Relaxed structures: Fm-3m LuN(100) on Fd-3m C(110)

5 cells of LuN(100) on 6 of C(110), with [031] along [001]; the film is strained by +1.2% and −4.5% in the plane and +0.7% along its normal. The learned potential PET-MAD placed the film on the substrate, for up to three pairs of terminations. DFT then relaxed up to 6 Å on each side of the interface, with the rest of the substrate held and the rest of the film rigid, and the same atoms of each slab alone.

The interface (132 C, 12 H, 50 Lu and 50 N atoms), relaxed in r2SCAN+rVV10:
244
Lattice="0 7.1176 0 -7.5494 0 0 0 0 50.4" pbc="T T F"
H -5.034 1.197 6.658
H -2.518 1.197 6.658
H -0.001 1.197 6.658
H -6.292 3.25 6.658
H -3.775 3.25 6.658
H -1.259 3.25 6.658
H -5.034 4.755 6.658
H -2.518 4.755 6.658
H -0.001 4.755 6.658
H -6.292 6.809 6.658
H -3.775 6.809 6.658
H -1.259 6.809 6.658
C -5.033 1.797 7.569
C -2.517 1.797 7.569
C 0 1.797 7.569
C -6.291 2.65 7.57
C -3.775 2.65 7.57
C -1.258 2.65 7.57
C -5.033 5.356 7.569
C -2.517 5.356 7.569
C 0 5.356 7.569
C -6.291 6.209 7.57
C -3.775 6.209 7.57
C -1.258 6.209 7.57
C -6.292 0.003 8.798
C -3.775 0.003 8.798
C -1.259 0.003 8.798
C -5.033 0.886 8.798
C -2.517 0.886 8.798
C 0 0.886 8.798
C -6.292 3.561 8.798
C -3.775 3.561 8.798
C -1.259 3.561 8.798
C -5.033 4.444 8.798
C -2.517 4.444 8.798
C 0 4.444 8.798
C -5.033 1.778 10.054
C -2.516 1.778 10.054
C 0 1.778 10.054
C -6.292 2.669 10.054
C -3.775 2.669 10.054
C -1.259 2.669 10.054
C -5.033 5.337 10.054
C -2.516 5.337 10.054
C 0 5.337 10.054
C -6.292 6.228 10.054
C -3.775 6.228 10.054
C -1.259 6.228 10.054
C -6.291 0 11.308
C -3.775 0 11.308
C -1.258 0 11.308
C -5.033 0.89 11.308
C -2.517 0.89 11.308
C 0 0.89 11.308
C -6.291 3.559 11.308
C -3.775 3.559 11.308
C -1.258 3.559 11.308
C -5.033 4.449 11.308
C -2.517 4.449 11.308
C 0 4.449 11.308
C -5.033 1.779 12.567
C -2.517 1.779 12.567
C 0 1.779 12.567
C -6.291 2.669 12.567
C -3.775 2.669 12.567
C -1.258 2.669 12.567
C -5.033 5.338 12.567
C -2.517 5.338 12.567
C 0 5.338 12.567
C -6.291 6.228 12.567
C -3.775 6.228 12.567
C -1.258 6.228 12.567
C -6.291 0 13.825
C -3.775 0 13.825
C -1.258 0 13.825
C -5.033 0.89 13.825
C -2.517 0.89 13.825
C 0 0.89 13.825
C -6.291 3.559 13.825
C -3.775 3.559 13.825
C -1.258 3.559 13.825
C -5.033 4.449 13.825
C -2.517 4.449 13.825
C 0 4.449 13.825
C -5.033 1.779 15.083
C -2.517 1.779 15.083
C 0 1.779 15.083
C -6.291 2.669 15.083
C -3.775 2.669 15.083
C -1.258 2.669 15.083
C -5.033 5.338 15.083
C -2.517 5.338 15.083
C 0 5.338 15.083
C -6.291 6.228 15.083
C -3.775 6.228 15.083
C -1.258 6.228 15.083
C -6.291 0 16.341
C -3.775 0 16.341
C -1.258 0 16.341
C -5.033 0.89 16.341
C -2.517 0.89 16.341
C 0 0.89 16.341
C -6.291 3.559 16.341
C -3.775 3.559 16.341
C -1.258 3.559 16.341
C -5.033 4.449 16.341
C -2.517 4.449 16.341
C 0 4.449 16.341
C -5.031 1.787 17.602
C -2.52 1.777 17.596
C 0 1.782 17.596
C -6.293 2.668 17.599
C -3.774 2.667 17.595
C -1.26 2.663 17.594
C -5.033 5.34 17.595
C -2.516 5.338 17.601
C 0 5.344 17.595
C -6.288 6.229 17.596
C -3.777 6.22 17.602
C -1.26 6.224 17.595
C -6.289 0.016 18.872
C -3.773 0.024 18.898
C -1.263 0.036 18.881
C -7.547 0.851 18.88
C -5.035 0.867 18.899
C -2.518 0.874 18.872
C -6.288 3.589 18.875
C -3.781 3.573 18.86
C -1.259 3.585 18.878
C -7.547 4.42 18.878
C -5.027 4.432 18.86
C -2.518 4.415 18.874
C -7.541 1.88 19.942
C -1.266 6.124 19.941
C -2.518 1.847 20.02
C -5.033 1.893 20.008
C -6.315 2.609 20.019
C -3.768 2.621 20.04
C -1.272 2.565 19.962
C -7.535 5.439 19.963
C -5.038 5.387 20.039
C -2.492 5.394 20.02
C -3.772 6.114 20.005
C -6.289 6.157 20.017
Lu -4.399 3.996 22.204
Lu -2.854 1.172 22.368
Lu -7.444 2.586 22.428
Lu -1.353 5.402 22.425
Lu -5.941 6.816 22.369
N -0.625 0.436 22.521
N -5.142 1.804 22.45
N -3.656 6.185 22.456
N -2.118 3.325 22.562
N -6.677 4.664 22.561
Lu -0.624 0.435 24.782
N -2.896 1.149 24.775
Lu -5.15 1.863 24.758
N -7.402 2.561 24.791
Lu -2.153 3.288 24.778
N -4.399 3.994 24.771
Lu -6.645 4.702 24.779
N -1.394 5.428 24.791
Lu -3.646 6.126 24.759
N -5.902 6.841 24.774
N -0.624 0.436 27.139
Lu -2.889 1.148 27.139
N -5.153 1.859 27.139
Lu -7.418 2.571 27.139
N -2.134 3.283 27.139
Lu -4.399 3.995 27.139
N -6.663 4.706 27.139
Lu -1.379 5.418 27.139
N -3.644 6.13 27.139
Lu -5.908 6.842 27.139
Lu -0.624 0.436 29.514
N -2.889 1.148 29.514
Lu -5.153 1.859 29.514
N -7.418 2.571 29.514
Lu -2.134 3.283 29.514
N -4.399 3.995 29.514
Lu -6.663 4.706 29.514
N -1.379 5.418 29.514
Lu -3.644 6.13 29.514
N -5.908 6.842 29.514
N -0.624 0.436 31.889
Lu -2.889 1.148 31.889
N -5.153 1.859 31.889
Lu -7.418 2.571 31.889
N -2.134 3.283 31.889
Lu -4.399 3.995 31.889
N -6.663 4.706 31.889
Lu -1.379 5.418 31.889
N -3.644 6.13 31.889
Lu -5.908 6.842 31.889
Lu -0.624 0.436 34.264
N -2.889 1.148 34.264
Lu -5.153 1.859 34.264
N -7.418 2.571 34.264
Lu -2.134 3.283 34.264
N -4.399 3.995 34.264
Lu -6.663 4.706 34.264
N -1.379 5.418 34.264
Lu -3.644 6.13 34.264
N -5.908 6.842 34.264
N -0.624 0.436 36.639
Lu -2.889 1.148 36.639
N -5.153 1.859 36.639
Lu -7.418 2.571 36.639
N -2.134 3.283 36.639
Lu -4.399 3.995 36.639
N -6.663 4.706 36.639
Lu -1.379 5.418 36.639
N -3.644 6.13 36.639
Lu -5.908 6.842 36.639
Lu -0.624 0.436 39.014
N -2.889 1.148 39.014
Lu -5.153 1.859 39.014
N -7.418 2.571 39.014
Lu -2.134 3.283 39.014
N -4.399 3.995 39.014
Lu -6.663 4.706 39.014
N -1.379 5.418 39.014
Lu -3.644 6.13 39.014
N -5.908 6.842 39.014
N -0.625 0.438 41.383
Lu -2.887 1.145 41.367
N -5.154 1.861 41.383
Lu -7.417 2.569 41.367
N -2.135 3.285 41.383
Lu -4.397 3.992 41.367
N -6.664 4.708 41.383
Lu -1.377 5.416 41.367
N -3.644 6.132 41.383
Lu -5.907 6.839 41.367
Lu -0.624 0.436 43.686
N -2.887 1.149 43.678
Lu -5.154 1.859 43.686
N -7.417 2.572 43.678
Lu -2.134 3.283 43.686
N -4.397 3.996 43.678
Lu -6.663 4.707 43.686
N -1.377 5.419 43.678
Lu -3.644 6.13 43.686
N -5.907 6.843 43.678

The strained slab of Fm-3m LuN(100) alone (50 Lu and 50 N atoms), relaxed in r2SCAN+rVV10:
100
Lattice="0 7.1176 0 -7.5494 0 0 0 0 34.56" pbc="T T F"
N -0.617 0.431 6.686
Lu -2.882 1.143 6.657
N -5.147 1.855 6.686
Lu -7.411 2.566 6.657
N -2.127 3.278 6.686
Lu -4.392 3.99 6.657
N -6.657 4.701 6.686
Lu -1.372 5.413 6.657
N -3.637 6.125 6.686
Lu -5.902 6.837 6.657
Lu -0.617 0.431 8.975
N -2.882 1.143 8.961
Lu -5.147 1.854 8.975
N -7.411 2.566 8.961
Lu -2.127 3.278 8.975
N -4.392 3.99 8.961
Lu -6.657 4.701 8.975
N -1.372 5.413 8.961
Lu -3.637 6.125 8.975
N -5.902 6.837 8.961
N -0.617 0.431 11.343
Lu -2.882 1.143 11.343
N -5.147 1.854 11.343
Lu -7.412 2.566 11.343
N -2.127 3.278 11.343
Lu -4.392 3.99 11.343
N -6.657 4.701 11.343
Lu -1.372 5.413 11.343
N -3.637 6.125 11.343
Lu -5.902 6.837 11.343
Lu -0.617 0.431 13.718
N -2.882 1.143 13.718
Lu -5.147 1.854 13.718
N -7.412 2.566 13.718
Lu -2.127 3.278 13.718
N -4.392 3.99 13.718
Lu -6.657 4.701 13.718
N -1.372 5.413 13.718
Lu -3.637 6.125 13.718
N -5.902 6.837 13.718
N -0.617 0.431 16.093
Lu -2.882 1.143 16.093
N -5.147 1.854 16.093
Lu -7.412 2.566 16.093
N -2.127 3.278 16.093
Lu -4.392 3.99 16.093
N -6.657 4.701 16.093
Lu -1.372 5.413 16.093
N -3.637 6.125 16.093
Lu -5.902 6.837 16.093
Lu -0.617 0.431 18.468
N -2.882 1.143 18.468
Lu -5.147 1.854 18.468
N -7.412 2.566 18.468
Lu -2.127 3.278 18.468
N -4.392 3.99 18.468
Lu -6.657 4.701 18.468
N -1.372 5.413 18.468
Lu -3.637 6.125 18.468
N -5.902 6.837 18.468
N -0.617 0.431 20.843
Lu -2.882 1.143 20.843
N -5.147 1.854 20.843
Lu -7.412 2.566 20.843
N -2.127 3.278 20.843
Lu -4.392 3.99 20.843
N -6.657 4.701 20.843
Lu -1.372 5.413 20.843
N -3.637 6.125 20.843
Lu -5.902 6.837 20.843
Lu -0.617 0.431 23.219
N -2.882 1.143 23.219
Lu -5.147 1.854 23.219
N -7.412 2.566 23.219
Lu -2.127 3.278 23.219
N -4.392 3.99 23.219
Lu -6.657 4.701 23.219
N -1.372 5.413 23.219
Lu -3.637 6.125 23.219
N -5.902 6.837 23.219
N -0.618 0.433 25.588
Lu -2.88 1.14 25.572
N -5.147 1.856 25.588
Lu -7.41 2.564 25.572
N -2.128 3.28 25.588
Lu -4.39 3.987 25.572
N -6.657 4.703 25.588
Lu -1.37 5.411 25.572
N -3.638 6.127 25.588
Lu -5.9 6.834 25.572
Lu -0.617 0.431 27.89
N -2.881 1.144 27.882
Lu -5.147 1.854 27.89
N -7.41 2.567 27.882
Lu -2.127 3.278 27.89
N -4.39 3.991 27.882
Lu -6.657 4.701 27.89
N -1.371 5.414 27.882
Lu -3.637 6.125 27.89
N -5.9 6.838 27.882
